Relaxed structures: F-43m ZnTe(100) on P-3m1 BaMg2P2(10-11)

8 cells of ZnTe(100) on 4 of BaMg2P2(10-11), with [011] along [1-210]; the film is strained by +1.1% and −1.7% in the plane and +0.3% along its normal. The learned potential PET-MAD placed the film on the substrate, for up to three pairs of terminations. DFT then relaxed up to 6 Å on each side of the interface, with the rest of the substrate held and the rest of the film rigid, and the same atoms of each slab alone.

The interface (28 Ba, 56 Mg, 56 P, 48 Te and 48 Zn atoms), relaxed in r2SCAN+rVV10:
236
Lattice="-8.7 0 0 0 -16.9263 0 0 0 53.76" pbc="T T F"
Mg -4.349 -13.741 7.042
Mg 0 -13.741 7.042
Mg -6.524 -5.278 7.042
Mg -2.175 -5.278 7.042
P -6.523 -12.518 7.436
P -2.173 -12.518 7.436
P -8.698 -4.054 7.436
P -4.348 -4.054 7.436
Ba -8.697 -10.03 7.544
Ba -4.348 -10.03 7.544
Ba -6.522 -1.567 7.544
Ba -2.172 -1.567 7.544
P -4.35 -16.107 7.885
P 0 -16.107 7.885
P -6.525 -7.644 7.885
P -2.175 -7.644 7.885
Mg -6.524 -14.935 8.709
Mg -2.174 -14.935 8.709
Mg -8.699 -6.472 8.709
Mg -4.349 -6.472 8.709
Mg -6.525 -12.075 10.023
Mg -2.175 -12.075 10.023
Mg -4.35 -3.612 10.023
Mg 0 -3.612 10.023
P -4.351 -10.827 10.777
P 0 -10.827 10.777
P -6.526 -2.363 10.777
P -2.175 -2.363 10.777
Ba -4.35 -16.855 11.028
Ba 0 -16.855 11.028
Ba -6.525 -8.392 11.028
Ba -2.175 -8.392 11.028
P -6.526 -14.4 11.242
P -2.176 -14.4 11.242
P -4.351 -5.937 11.242
P -0.001 -5.937 11.242
Mg -4.35 -13.168 11.986
Mg 0 -13.168 11.986
Mg -6.525 -4.705 11.986
Mg -2.175 -4.705 11.986
Mg -4.35 -10.387 13.408
Mg 0 -10.387 13.408
Mg -6.525 -1.924 13.408
Mg -2.175 -1.924 13.408
P -6.525 -9.149 14.195
P -2.175 -9.149 14.195
P -4.35 -0.685 14.195
P 0 -0.685 14.195
Ba -6.525 -15.171 14.384
Ba -2.175 -15.171 14.384
Ba -4.35 -6.708 14.384
Ba 0 -6.708 14.384
P -4.35 -12.73 14.573
P 0 -12.73 14.573
P -6.525 -4.267 14.573
P -2.175 -4.267 14.573
Mg -6.525 -11.491 15.36
Mg -2.175 -11.491 15.36
Mg -4.35 -3.028 15.36
Mg 0 -3.028 15.36
Mg -6.525 -8.71 16.782
Mg -2.175 -8.71 16.782
Mg -4.35 -0.247 16.782
Mg 0 -0.247 16.782
P -6.525 -15.935 17.568
P -2.175 -15.935 17.568
P -4.35 -7.472 17.568
P 0 -7.472 17.568
Ba -4.35 -13.494 17.757
Ba 0 -13.494 17.757
Ba -6.525 -5.031 17.757
Ba -2.175 -5.031 17.757
P -6.525 -11.053 17.946
P -2.175 -11.053 17.946
P -4.35 -2.59 17.946
P 0 -2.59 17.946
Mg -4.35 -9.814 18.733
Mg 0 -9.814 18.733
Mg -6.525 -1.351 18.733
Mg -2.175 -1.351 18.733
Mg -6.525 -15.496 20.155
Mg -2.175 -15.496 20.155
Mg -4.35 -7.033 20.155
Mg 0 -7.033 20.155
P -4.35 -14.258 20.942
P 0 -14.258 20.942
P -6.525 -5.795 20.942
P -2.175 -5.795 20.942
Ba -6.525 -11.817 21.131
Ba -2.175 -11.817 21.131
Ba -4.35 -3.354 21.131
Ba 0 -3.354 21.131
P -4.35 -9.376 21.32
P 0 -9.376 21.32
P -6.525 -0.913 21.32
P -2.175 -0.913 21.32
Mg -4.35 -16.601 22.107
Mg 0 -16.601 22.107
Mg -6.525 -8.138 22.107
Mg -2.175 -8.138 22.107
Mg -4.35 -13.819 23.529
Mg 0 -13.819 23.529
Mg -6.525 -5.356 23.529
Mg -2.175 -5.356 23.529
P -6.512 -12.567 24.238
P -4.363 -4.104 24.238
P -2.196 -12.6 24.338
P -8.679 -4.136 24.338
Ba -4.359 -10.119 24.51
Ba -0.01 -10.124 24.477
Ba -6.515 -1.656 24.51
Ba -2.165 -1.661 24.477
P -4.356 -16.169 24.725
P -0.004 -16.178 24.71
P -6.519 -7.706 24.725
P -2.171 -7.715 24.71
Mg -4.329 -6.462 25.45
Mg -2.171 -14.966 25.451
Mg -6.546 -14.925 25.45
Mg -0.004 -6.503 25.451
Mg -6.609 -12.128 26.771
Mg -4.266 -3.665 26.771
Mg -2.136 -12.072 26.889
Mg -0.038 -3.609 26.89
P -8.691 -10.826 27.552
P -2.184 -2.363 27.552
P -4.402 -10.925 27.738
P -6.472 -2.461 27.738
P -6.631 -14.452 27.947
P -4.244 -5.989 27.947
Ba -4.291 -16.905 28.009
Ba -6.583 -8.442 28.007
P -2.194 -14.428 28.073
Ba -2.224 -8.481 28.068
P -8.681 -5.965 28.073
Ba -8.65 -0.017 28.068
Mg -4.496 -13.359 28.671
Mg -8.632 -13.05 28.74
Mg -6.379 -4.896 28.671
Mg -2.243 -4.587 28.74
Zn -4.88 -10.761 30.048
Zn -5.993 -2.298 30.048
Zn -1.684 -14.79 30.343
Zn -0.491 -6.328 30.342
Te -5.283 -8.495 31.249
Te -0.914 -8.665 31.296
Te -1.26 -0.202 31.296
Te -5.59 -0.033 31.25
Te -5.266 -12.95 31.395
Te -0.994 -12.538 31.402
Te -5.606 -4.487 31.395
Te -1.179 -4.076 31.402
Zn -7.429 -8.634 32.821
Zn -3.113 -8.547 32.795
Zn -3.444 -0.171 32.82
Zn -7.76 -0.083 32.797
Zn -7.536 -12.832 32.858
Zn -3.337 -4.37 32.859
Zn -3.175 -12.793 32.956
Zn -7.697 -4.33 32.955
Te -3.261 -14.972 34.404
Te -7.609 -14.937 34.401
Te -7.573 -10.71 34.41
Te -3.235 -10.64 34.415
Te -7.613 -6.508 34.404
Te -3.265 -6.475 34.401
Te -7.639 -2.178 34.415
Te -3.3 -2.247 34.41
Zn -5.437 -14.926 35.903
Zn -1.087 -14.926 35.903
Zn -5.437 -10.695 35.903
Zn -1.087 -10.695 35.903
Zn -5.437 -6.463 35.903
Zn -1.087 -6.463 35.903
Zn -5.437 -2.231 35.903
Zn -1.087 -2.231 35.903
Te -5.437 -12.81 37.457
Te -1.087 -12.81 37.457
Te -5.437 -8.579 37.457
Te -1.087 -8.579 37.457
Te -5.437 -4.347 37.457
Te -1.087 -4.347 37.457
Te -5.437 -0.116 37.457
Te -1.087 -0.116 37.457
Zn -7.612 -12.81 38.956
Zn -3.262 -12.81 38.956
Zn -7.612 -8.579 38.956
Zn -3.262 -8.579 38.956
Zn -7.612 -4.347 38.956
Zn -3.262 -4.347 38.956
Zn -7.612 -0.116 38.956
Zn -3.262 -0.116 38.956
Te -7.612 -14.926 40.509
Te -3.262 -14.926 40.509
Te -7.612 -10.695 40.509
Te -3.262 -10.695 40.509
Te -7.612 -6.463 40.509
Te -3.262 -6.463 40.509
Te -7.612 -2.232 40.509
Te -3.262 -2.232 40.509
Zn -5.437 -14.926 42.008
Zn -1.087 -14.926 42.008
Zn -5.437 -10.695 42.008
Zn -1.087 -10.695 42.008
Zn -5.437 -6.463 42.008
Zn -1.087 -6.463 42.008
Zn -5.437 -2.231 42.008
Zn -1.087 -2.231 42.008
Te -5.438 -12.822 43.564
Te -1.091 -12.8 43.564
Te -5.441 -8.568 43.564
Te -1.088 -8.59 43.564
Te -5.438 -4.359 43.564
Te -1.091 -4.337 43.564
Te -5.441 -0.105 43.564
Te -1.088 -0.127 43.564
Zn -7.615 -12.81 45.081
Zn -3.264 -12.813 45.084
Zn -7.614 -8.581 45.084
Zn -3.265 -8.579 45.081
Zn -7.615 -4.347 45.081
Zn -3.264 -4.35 45.084
Zn -7.614 -0.118 45.084
Zn -3.265 -0.115 45.081
Te -7.884 -14.926 46.702
Zn -5.447 -14.921 46.746
Te -3.006 -14.929 46.709
Te -7.356 -10.697 46.709
Te -3.534 -10.694 46.702
Zn -1.097 -10.69 46.746
Te -7.884 -6.463 46.702
Zn -5.447 -6.458 46.746
Te -3.006 -6.466 46.709
Te -7.356 -2.234 46.709
Te -3.534 -2.231 46.702
Zn -1.097 -2.227 46.746

The strained slab of F-43m ZnTe(100) alone (48 Te and 48 Zn atoms), relaxed in r2SCAN+rVV10:
96
Lattice="-8.7 0 0 0 -16.9263 0 0 0 28.8" pbc="T T F"
Zn -1.091 -14.932 6.635
Zn -5.442 -10.7 6.632
Zn -1.091 -6.469 6.636
Zn -5.439 -2.238 6.634
Te -5.438 -16.741 6.69
Te -5.433 -13.122 6.687
Te -1.087 -12.508 6.689
Te -1.083 -8.891 6.689
Te -5.436 -8.277 6.688
Te -5.434 -4.66 6.688
Te -1.087 -4.046 6.691
Te -1.085 -0.428 6.688
Zn -7.61 -12.82 8.255
Zn -3.26 -12.817 8.257
Zn -7.609 -8.586 8.257
Zn -3.26 -8.588 8.255
Zn -7.61 -4.358 8.256
Zn -3.261 -4.356 8.257
Zn -7.611 -0.123 8.257
Zn -3.261 -0.127 8.256
Te -7.629 -14.934 9.83
Te -3.248 -14.936 9.828
Te -7.598 -10.703 9.829
Te -3.279 -10.702 9.83
Te -7.63 -6.471 9.83
Te -3.247 -6.472 9.829
Te -7.598 -2.241 9.829
Te -3.279 -2.242 9.83
Zn -5.439 -14.936 11.325
Zn -1.089 -14.936 11.325
Zn -5.439 -10.705 11.325
Zn -1.089 -10.705 11.325
Zn -5.439 -6.473 11.325
Zn -1.089 -6.473 11.325
Zn -5.439 -2.242 11.325
Zn -1.089 -2.242 11.325
Te -5.439 -12.821 12.879
Te -1.089 -12.821 12.879
Te -5.439 -8.589 12.879
Te -1.089 -8.589 12.879
Te -5.439 -4.358 12.879
Te -1.089 -4.358 12.879
Te -5.439 -0.126 12.879
Te -1.089 -0.126 12.879
Zn -7.614 -12.821 14.378
Zn -3.264 -12.821 14.378
Zn -7.614 -8.589 14.378
Zn -3.264 -8.589 14.378
Zn -7.614 -4.357 14.378
Zn -3.264 -4.357 14.378
Zn -7.614 -0.126 14.378
Zn -3.264 -0.126 14.378
Te -7.615 -14.937 15.931
Te -3.264 -14.937 15.931
Te -7.615 -10.705 15.931
Te -3.264 -10.705 15.931
Te -7.615 -6.473 15.931
Te -3.264 -6.473 15.931
Te -7.615 -2.242 15.931
Te -3.264 -2.242 15.931
Zn -5.439 -14.936 17.43
Zn -1.089 -14.936 17.43
Zn -5.439 -10.705 17.43
Zn -1.089 -10.705 17.43
Zn -5.439 -6.473 17.43
Zn -1.089 -6.473 17.43
Zn -5.439 -2.242 17.43
Zn -1.089 -2.242 17.43
Te -5.44 -12.832 18.986
Te -1.093 -12.81 18.986
Te -5.443 -8.578 18.986
Te -1.091 -8.601 18.986
Te -5.44 -4.369 18.986
Te -1.093 -4.347 18.986
Te -5.443 -0.115 18.986
Te -1.091 -0.137 18.986
Zn -7.617 -12.82 20.503
Zn -3.266 -12.823 20.507
Zn -7.616 -8.591 20.507
Zn -3.267 -8.589 20.503
Zn -7.617 -4.357 20.503
Zn -3.266 -4.36 20.507
Zn -7.616 -0.128 20.507
Zn -3.267 -0.126 20.503
Te -7.886 -14.936 22.125
Te -3.008 -14.939 22.131
Te -7.358 -10.707 22.131
Te -3.536 -10.705 22.125
Te -7.886 -6.473 22.125
Te -3.008 -6.476 22.131
Te -7.358 -2.244 22.131
Te -3.536 -2.241 22.125
Zn -5.449 -14.932 22.168
Zn -1.099 -10.7 22.168
Zn -5.449 -6.468 22.168
Zn -1.099 -2.237 22.168

The interface (28 Ba, 56 Mg, 56 P, 48 Te and 48 Zn atoms), relaxed in r2SCAN+rVV10:
236
Lattice="-8.7 0 0 0 -16.9263 0 0 0 56" pbc="T T F"
Mg -4.349 -13.741 6.562
Mg 0 -13.741 6.562
Mg -6.524 -5.278 6.562
Mg -2.175 -5.278 6.562
P -6.523 -12.518 6.956
P -2.173 -12.518 6.956
P -8.698 -4.054 6.956
P -4.348 -4.054 6.956
Ba -8.697 -10.03 7.065
Ba -4.348 -10.03 7.065
Ba -6.522 -1.567 7.065
Ba -2.172 -1.567 7.065
P -4.35 -16.107 7.406
P 0 -16.107 7.406
P -6.525 -7.644 7.406
P -2.175 -7.644 7.406
Mg -6.524 -14.935 8.23
Mg -2.174 -14.935 8.23
Mg -8.699 -6.472 8.23
Mg -4.349 -6.472 8.23
Mg -6.525 -12.075 9.543
Mg -2.175 -12.075 9.543
Mg -4.35 -3.612 9.543
Mg 0 -3.612 9.543
P -4.351 -10.827 10.297
P 0 -10.827 10.297
P -6.526 -2.363 10.297
P -2.175 -2.363 10.297
Ba -4.35 -16.855 10.549
Ba 0 -16.855 10.549
Ba -6.525 -8.392 10.549
Ba -2.175 -8.392 10.549
P -6.526 -14.4 10.762
P -2.176 -14.4 10.762
P -4.351 -5.937 10.762
P -0.001 -5.937 10.762
Mg -4.35 -13.168 11.507
Mg 0 -13.168 11.507
Mg -6.525 -4.705 11.507
Mg -2.175 -4.705 11.507
Mg -4.35 -10.387 12.929
Mg 0 -10.387 12.929
Mg -6.525 -1.924 12.929
Mg -2.175 -1.924 12.929
P -6.525 -9.149 13.715
P -2.175 -9.149 13.715
P -4.35 -0.685 13.715
P 0 -0.685 13.715
Ba -6.525 -15.171 13.905
Ba -2.175 -15.171 13.905
Ba -4.35 -6.708 13.905
Ba 0 -6.708 13.905
P -4.35 -12.73 14.093
P 0 -12.73 14.093
P -6.525 -4.267 14.093
P -2.175 -4.267 14.093
Mg -6.525 -11.491 14.88
Mg -2.175 -11.491 14.88
Mg -4.35 -3.028 14.88
Mg 0 -3.028 14.88
Mg -6.525 -8.71 16.302
Mg -2.175 -8.71 16.302
Mg -4.35 -0.247 16.302
Mg 0 -0.247 16.302
P -6.525 -15.935 17.089
P -2.175 -15.935 17.089
P -4.35 -7.472 17.089
P 0 -7.472 17.089
Ba -4.35 -13.494 17.278
Ba 0 -13.494 17.278
Ba -6.525 -5.031 17.278
Ba -2.175 -5.031 17.278
P -6.525 -11.053 17.467
P -2.175 -11.053 17.467
P -4.35 -2.59 17.467
P 0 -2.59 17.467
Mg -4.35 -9.814 18.253
Mg 0 -9.814 18.253
Mg -6.525 -1.351 18.253
Mg -2.175 -1.351 18.253
Mg -6.525 -15.496 19.676
Mg -2.175 -15.496 19.676
Mg -4.35 -7.033 19.676
Mg 0 -7.033 19.676
P -4.35 -14.258 20.462
P 0 -14.258 20.462
P -6.525 -5.795 20.462
P -2.175 -5.795 20.462
Ba -6.525 -11.817 20.651
Ba -2.175 -11.817 20.651
Ba -4.35 -3.354 20.651
Ba 0 -3.354 20.651
P -4.35 -9.376 20.84
P 0 -9.376 20.84
P -6.525 -0.913 20.84
P -2.175 -0.913 20.84
Mg -4.35 -16.601 21.627
Mg 0 -16.601 21.627
Mg -6.525 -8.138 21.627
Mg -2.175 -8.138 21.627
Mg -4.35 -13.819 23.049
Mg 0 -13.819 23.049
Mg -6.525 -5.356 23.049
Mg -2.175 -5.356 23.049
P -6.515 -12.562 23.785
P -2.176 -12.577 23.814
P -4.349 -4.114 23.814
P -0.01 -4.098 23.784
Ba -8.695 -10.112 24.045
Ba -4.346 -10.102 23.995
Ba -6.53 -1.649 24.045
Ba -2.179 -1.639 23.995
P -4.336 -16.172 24.249
P -2.189 -7.709 24.249
P 0.001 -16.166 24.258
P -6.526 -7.703 24.258
Mg -6.511 -14.93 24.967
Mg -2.166 -14.931 25.032
Mg -4.359 -6.468 25.032
Mg -0.014 -6.467 24.966
Mg -6.589 -12.116 26.329
Mg -8.637 -3.653 26.328
Mg -2.06 -12.124 26.36
Mg -4.466 -3.661 26.359
P -4.332 -10.879 27.087
P -2.194 -2.416 27.088
P -8.672 -10.879 27.227
P -6.554 -2.416 27.227
P -6.473 -14.436 27.481
P -0.053 -5.973 27.479
Ba -4.382 -16.905 27.573
P -2.131 -14.454 27.613
Ba -2.143 -8.443 27.575
P -4.395 -5.991 27.614
Ba -8.689 -16.925 27.653
Ba -6.536 -8.461 27.653
Mg -4.312 -13.281 28.084
Mg -2.214 -4.819 28.084
Mg -8.638 -13.229 28.251
Mg -6.588 -4.766 28.25
Te -3.788 -10.849 29.769
Te -2.745 -2.387 29.762
Te -7.798 -15.01 30.613
Te -7.453 -6.547 30.612
Zn -4.702 -10.828 32.231
Zn -1.848 -2.365 32.228
Zn -2.264 -10.862 32.343
Zn -4.282 -2.4 32.343
Zn -6.101 -15.056 32.486
Zn -0.448 -6.591 32.487
Zn -0.649 -15.095 32.59
Zn -5.906 -6.632 32.591
Te -5.492 -12.897 33.742
Te -1.09 -8.793 33.681
Te -1.06 -4.432 33.743
Te -5.462 -0.332 33.68
Te -1.173 -12.875 33.772
Te -5.42 -8.819 33.822
Te -5.379 -4.411 33.771
Te -1.132 -0.356 33.821
Zn -3.327 -12.988 35.284
Zn -7.67 -12.939 35.266
Zn -7.647 -8.76 35.267
Zn -3.217 -8.711 35.278
Zn -7.582 -4.476 35.266
Zn -3.226 -4.525 35.283
Zn -7.605 -0.297 35.266
Zn -3.335 -0.248 35.278
Te -7.626 -15.082 36.832
Te -3.276 -15.082 36.832
Te -7.626 -10.851 36.832
Te -3.276 -10.851 36.832
Te -7.626 -6.619 36.832
Te -3.276 -6.619 36.832
Te -7.626 -2.387 36.832
Te -3.276 -2.387 36.832
Zn -5.45 -15.082 38.331
Zn -1.101 -15.082 38.331
Zn -5.45 -10.85 38.331
Zn -1.101 -10.85 38.331
Zn -5.45 -6.619 38.331
Zn -1.101 -6.619 38.331
Zn -5.45 -2.387 38.331
Zn -1.101 -2.387 38.331
Te -5.451 -12.966 39.885
Te -1.101 -12.966 39.885
Te -5.451 -8.735 39.885
Te -1.101 -8.735 39.885
Te -5.451 -4.503 39.885
Te -1.101 -4.503 39.885
Te -5.451 -0.272 39.885
Te -1.101 -0.272 39.885
Zn -7.625 -12.966 41.384
Zn -3.275 -12.966 41.384
Zn -7.625 -8.735 41.384
Zn -3.275 -8.735 41.384
Zn -7.625 -4.503 41.384
Zn -3.275 -4.503 41.384
Zn -7.625 -0.272 41.384
Zn -3.275 -0.272 41.384
Te -7.626 -15.082 42.937
Te -3.276 -15.082 42.937
Te -7.626 -10.851 42.937
Te -3.276 -10.851 42.937
Te -7.626 -6.619 42.937
Te -3.276 -6.619 42.937
Te -7.626 -2.387 42.937
Te -3.276 -2.387 42.937
Zn -5.469 -15.08 44.424
Zn -1.081 -15.082 44.425
Zn -5.431 -10.851 44.425
Zn -1.119 -10.849 44.424
Zn -5.469 -6.617 44.424
Zn -1.081 -6.619 44.425
Zn -5.431 -2.387 44.425
Zn -1.119 -2.386 44.424
Te -5.451 -12.967 45.998
Te -1.107 -12.966 45.993
Te -5.457 -8.734 45.993
Te -1.101 -8.735 45.998
Te -5.451 -4.503 45.998
Te -1.107 -4.503 45.993
Te -5.457 -0.271 45.993
Te -1.101 -0.272 45.998
Zn -3.28 -16.649 47.367
Zn -3.276 -13.524 47.376
Zn -7.63 -12.417 47.367
Zn -7.626 -9.292 47.376
Zn -3.28 -8.185 47.367
Zn -3.276 -5.061 47.376
Zn -7.63 -3.954 47.367
Zn -7.626 -0.829 47.376
Te -3.282 -15.092 49.31
Te -7.632 -10.86 49.31
Te -3.282 -6.629 49.31
Te -7.632 -2.397 49.31

The strained slab of F-43m ZnTe(100) alone (48 Te and 48 Zn atoms), relaxed in r2SCAN+rVV10:
96
Lattice="-8.7 0 0 0 -16.9263 0 0 0 32" pbc="T T F"
Te -7.628 -15.169 6.539
Te -3.278 -10.938 6.538
Te -7.628 -6.706 6.539
Te -3.278 -2.475 6.54
Zn -6.054 -15.155 8.46
Zn -0.505 -15.156 8.458
Zn -4.854 -10.925 8.457
Zn -1.704 -10.924 8.459
Zn -6.054 -6.693 8.459
Zn -0.505 -6.693 8.458
Zn -4.854 -2.462 8.458
Zn -1.704 -2.461 8.46
Te -5.457 -13.04 9.9
Te -1.105 -13.041 9.899
Te -5.455 -8.811 9.899
Te -1.107 -8.81 9.9
Te -5.457 -4.578 9.9
Te -1.105 -4.579 9.9
Te -5.455 -0.347 9.899
Te -1.107 -0.346 9.9
Zn -3.281 -13.069 11.412
Zn -7.632 -13.024 11.413
Zn -7.631 -8.838 11.412
Zn -3.282 -8.792 11.413
Zn -7.632 -4.56 11.413
Zn -3.281 -4.606 11.412
Zn -7.631 -0.374 11.412
Zn -3.282 -0.329 11.413
Te -7.633 -15.162 12.965
Te -3.283 -15.162 12.965
Te -7.633 -10.93 12.965
Te -3.283 -10.93 12.965
Te -7.633 -6.699 12.965
Te -3.283 -6.699 12.965
Te -7.633 -2.467 12.965
Te -3.283 -2.467 12.965
Zn -5.457 -15.162 14.463
Zn -1.107 -15.162 14.463
Zn -5.457 -10.93 14.463
Zn -1.107 -10.93 14.463
Zn -5.457 -6.699 14.463
Zn -1.107 -6.699 14.463
Zn -5.457 -2.467 14.463
Zn -1.107 -2.467 14.463
Te -5.458 -13.046 16.017
Te -1.108 -13.046 16.017
Te -5.458 -8.815 16.017
Te -1.108 -8.815 16.017
Te -5.458 -4.583 16.017
Te -1.108 -4.583 16.017
Te -5.458 -0.351 16.017
Te -1.108 -0.351 16.017
Zn -7.633 -13.046 17.516
Zn -3.283 -13.046 17.516
Zn -7.633 -8.815 17.516
Zn -3.283 -8.815 17.516
Zn -7.633 -4.583 17.516
Zn -3.283 -4.583 17.516
Zn -7.633 -0.351 17.516
Zn -3.283 -0.351 17.516
Te -7.633 -15.162 19.069
Te -3.283 -15.162 19.069
Te -7.633 -10.93 19.069
Te -3.283 -10.93 19.069
Te -7.633 -6.699 19.069
Te -3.283 -6.699 19.069
Te -7.633 -2.467 19.069
Te -3.283 -2.467 19.069
Zn -5.476 -15.16 20.556
Zn -1.088 -15.162 20.558
Zn -5.438 -10.931 20.558
Zn -1.127 -10.929 20.556
Zn -5.476 -6.697 20.556
Zn -1.088 -6.699 20.558
Zn -5.438 -2.467 20.558
Zn -1.127 -2.466 20.556
Te -5.458 -13.047 22.13
Te -1.114 -13.046 22.126
Te -5.464 -8.814 22.126
Te -1.108 -8.815 22.13
Te -5.458 -4.583 22.13
Te -1.114 -4.583 22.126
Te -5.464 -0.351 22.126
Te -1.108 -0.352 22.13
Zn -3.287 -16.729 23.5
Zn -3.283 -13.604 23.508
Zn -7.637 -12.497 23.5
Zn -7.633 -9.372 23.508
Zn -3.287 -8.265 23.5
Zn -3.283 -5.141 23.508
Zn -7.637 -4.034 23.5
Zn -7.633 -0.909 23.508
Te -3.289 -15.172 25.443
Te -7.639 -10.94 25.443
Te -3.289 -6.709 25.443
Te -7.639 -2.477 25.443
